Relaxed structures from a DFT study of gaseous Fe(C4H6)(CO); name: (butadiene)(carbonyl)iron

They can include metastable forms and fragments. An ion may have rearranged or come apart. Learned potentials proposed many of the starting structures.

The neutral form of Fe(C4H6)(CO) (5 C, 1 Fe, 6 H and 1 O atoms, triplet), relaxed in ωB97X-D3(BJ):
13
pbc="F F F"
Fe -0.553 -0.266 0.773
C -0.152 -1.118 -1.105
C 1.042 -0.891 -0.379
C 1.355 0.342 0.271
C 0.505 1.475 0.259
H -0.375 -2.134 -1.442
H -0.59 -0.329 -1.728
H 1.65 -1.758 -0.093
H 2.175 0.314 0.998
H 0.755 2.322 0.903
H -0.065 1.742 -0.639
C -2.313 0.037 1.038
O -3.432 0.263 1.143

The cation of Fe(C4H6)(CO) (5 C, 1 Fe, 6 H and 1 O atoms, charge +1, quartet), relaxed in ωB97X-D3(BJ):
13
pbc="F F F"
Fe -0.846 -0.392 0.445
C 0.141 -1.176 -1.338
C 1.104 -0.93 -0.39
C 1.278 0.326 0.346
C 0.485 1.433 0.223
H 0.031 -2.176 -1.766
H -0.377 -0.366 -1.878
H 1.705 -1.775 -0.036
H 1.994 0.293 1.175
H 0.616 2.29 0.888
H -0.166 1.603 -0.65
C -2.51 0.242 1.255
O -3.455 0.629 1.726

The anion of Fe(C4H6)(CO) (5 C, 1 Fe, 6 H and 1 O atoms, charge -1, quartet), relaxed in ωB97X-D3(BJ):
13
pbc="F F F"
Fe -0.816 -0.591 0.631
C 1.269 -0.372 1.034
C 0.873 0.712 0.141
C 0.153 0.453 -1.031
C -0.224 -0.908 -1.396
H 1.738 -0.064 1.978
H 1.771 -1.241 0.581
H 0.969 1.755 0.469
H -0.283 1.305 -1.569
H -0.875 -1.003 -2.275
H 0.567 -1.673 -1.376
C -2.152 0.445 1.227
O -2.99 1.181 1.587
